Relaxed structures: Fm-3m PbTe(111) on P212121 BaSiO3(001)

4 cells of PbTe(111) on 3 of BaSiO3(001), with [10-1] along [100]; the film is strained by +5.0% and −0.7% in the plane and −2.6% along its normal. The learned potential PET-MAD placed the film on the substrate, for up to three pairs of terminations. DFT then relaxed up to 6 Å on each side of the interface, with the rest of the substrate held and the rest of the film rigid, and the same atoms of each slab alone.

The interface (18 Ba, 54 O, 24 Pb, 18 Si and 24 Te atoms), relaxed in r2SCAN+rVV10:
138
Lattice="4.5694 0 0 0 16.7295 0 0 0 53.76" pbc="T T F"
O 3.473 2.272 7.088
O 3.473 7.848 7.088
O 3.473 13.425 7.088
Ba 1.258 3.793 7.379
Ba 1.258 9.37 7.379
Ba 1.258 14.946 7.379
O 3.467 5.154 7.875
O 3.467 10.731 7.875
O 3.467 16.308 7.875
Si 3.771 1.128 8.145
Si 3.771 6.704 8.145
Si 3.771 12.281 8.145
O 0.84 1.173 8.526
O 0.84 6.749 8.526
O 0.84 12.326 8.526
O 3.126 1.515 9.655
O 3.126 7.092 9.655
O 3.126 12.668 9.655
Si 1.502 1.656 9.973
Si 1.502 7.233 9.973
Si 1.502 12.809 9.973
O 1.205 3.227 10.162
O 1.205 8.803 10.162
O 1.205 14.38 10.162
Ba 3.545 4.535 10.829
Ba 3.545 10.111 10.829
Ba 3.545 15.688 10.829
O 1.159 0.664 11.178
O 1.159 6.241 11.178
O 1.159 11.817 11.178
O 3.412 3.43 13.212
O 3.412 9.006 13.212
O 3.412 14.583 13.212
Ba 1.054 1.756 13.535
Ba 1.054 7.333 13.535
Ba 1.054 12.909 13.535
O 3.398 0.447 14.123
O 3.398 6.024 14.123
O 3.398 11.601 14.123
Si 3.098 4.471 14.386
Si 3.098 10.048 14.386
Si 3.098 15.624 14.386
O 1.476 4.358 14.755
O 1.476 9.934 14.755
O 1.476 15.511 14.755
O 3.761 4.007 15.844
O 3.761 9.584 15.844
O 3.761 15.16 15.844
Si 0.814 3.893 16.213
Si 0.814 9.47 16.213
Si 0.814 15.046 16.213
O 1.114 2.341 16.476
O 1.114 7.917 16.476
O 1.114 13.494 16.476
Ba 3.339 1.032 17.064
Ba 3.339 6.609 17.064
Ba 3.339 12.185 17.064
O 1.127 4.935 17.387
O 1.127 10.512 17.387
O 1.127 16.088 17.387
O 3.474 7.826 19.355
O 3.521 2.208 19.482
O 3.417 13.108 19.534
Ba 1.264 3.812 19.712
Ba 1.246 14.921 19.732
Ba 1.284 9.46 19.773
O 3.476 16.261 19.908
O 3.5 5.215 20.263
Si 3.805 0.985 20.476
Si 3.815 6.766 20.5
O 3.511 10.627 20.7
O 0.876 6.896 20.806
Si 3.767 12.212 20.81
O 0.854 0.971 20.881
O 0.816 12.421 21.145
O 3.14 1.224 21.988
O 3.163 7.215 21.975
O 3.1 12.748 22.242
Si 1.536 1.534 22.283
Si 1.515 7.21 22.32
O 1.299 3.116 22.415
Si 1.483 12.848 22.613
O 1.195 8.746 22.657
O 1.177 14.38 22.941
Ba 3.558 4.632 23.134
O 1.226 6.007 23.305
Ba 3.523 9.852 23.309
O 1.16 0.669 23.583
O 1.151 11.682 23.69
Ba 3.554 15.664 23.69
Pb 0.994 2.391 25.374
Pb 1.077 11.534 25.994
Te 3.335 13.443 26.532
Te 0.962 8.202 26.629
Te 3.235 4.118 26.767
Te 0.976 16.714 26.982
Pb 0.977 5.668 28.501
Pb 3.273 9.44 28.455
Pb 3.279 1.481 28.67
Pb 1 14.071 28.892
Te 3.248 7.082 30.411
Te 0.971 11.274 30.386
Te 0.972 2.95 30.517
Te 3.282 15.469 30.55
Pb 0.98 0.2 32.29
Pb 3.265 4.382 32.29
Pb 0.98 8.564 32.29
Pb 3.265 12.747 32.29
Te 3.265 1.594 34.121
Te 0.98 5.776 34.121
Te 3.265 9.959 34.121
Te 0.98 14.141 34.121
Pb 0.98 2.988 35.951
Pb 3.265 7.17 35.951
Pb 0.98 11.353 35.951
Pb 3.265 15.535 35.951
Te 0.98 0.2 37.782
Te 3.265 4.382 37.782
Te 0.98 8.564 37.782
Te 3.265 12.747 37.782
Pb 3.265 1.594 39.612
Pb 0.98 5.776 39.612
Pb 3.265 9.959 39.612
Pb 0.98 14.141 39.612
Te 0.98 2.988 41.443
Te 3.265 7.17 41.443
Te 0.98 11.353 41.443
Te 3.265 15.535 41.443
Pb 3.266 4.494 43.125
Pb 3.266 12.859 43.125
Pb 0.987 0.339 43.435
Pb 0.987 8.703 43.435
Te 3.27 1.605 45.17
Te 0.982 5.988 45.195
Te 3.27 9.97 45.17
Te 0.982 14.353 45.195
Pb 3.263 7.408 46.665
Pb 3.263 15.773 46.665

The strained slab of Fm-3m PbTe(111) alone (24 Pb and 24 Te atoms), relaxed in r2SCAN+rVV10:
48
Lattice="4.5694 0 0 0 16.7295 0 0 0 34.56" pbc="T T F"
Pb 0.981 2.673 6.663
Pb 0.981 11.037 6.663
Te 0.983 0.108 8.135
Te 3.266 4.134 8.07
Te 0.983 8.473 8.136
Te 3.266 12.5 8.069
Pb 3.268 1.422 9.846
Pb 3.268 9.788 9.847
Pb 0.982 5.634 10.099
Pb 0.981 13.999 10.1
Te 0.982 2.994 11.819
Te 3.266 7.063 11.782
Te 0.982 11.358 11.82
Te 3.266 15.429 11.784
Pb 0.982 0.22 13.633
Pb 3.266 4.402 13.633
Pb 0.982 8.584 13.633
Pb 3.266 12.767 13.633
Te 3.266 1.614 15.463
Te 0.982 5.796 15.463
Te 3.266 9.979 15.463
Te 0.982 14.161 15.463
Pb 0.982 3.008 17.294
Pb 3.266 7.19 17.294
Pb 0.982 11.373 17.294
Pb 3.266 15.555 17.294
Te 0.982 0.22 19.124
Te 3.266 4.402 19.124
Te 0.982 8.584 19.124
Te 3.266 12.767 19.124
Pb 3.266 1.614 20.955
Pb 0.982 5.796 20.955
Pb 3.266 9.979 20.955
Pb 0.982 14.161 20.955
Te 0.982 3.008 22.785
Te 3.266 7.19 22.785
Te 0.982 11.373 22.785
Te 3.266 15.555 22.785
Pb 3.267 4.514 24.468
Pb 3.267 12.879 24.468
Pb 0.988 0.358 24.777
Pb 0.988 8.723 24.777
Te 3.271 1.625 26.512
Te 0.983 6.008 26.537
Te 3.271 9.99 26.512
Te 0.983 14.373 26.537
Pb 3.264 7.428 28.007
Pb 3.264 15.793 28.007
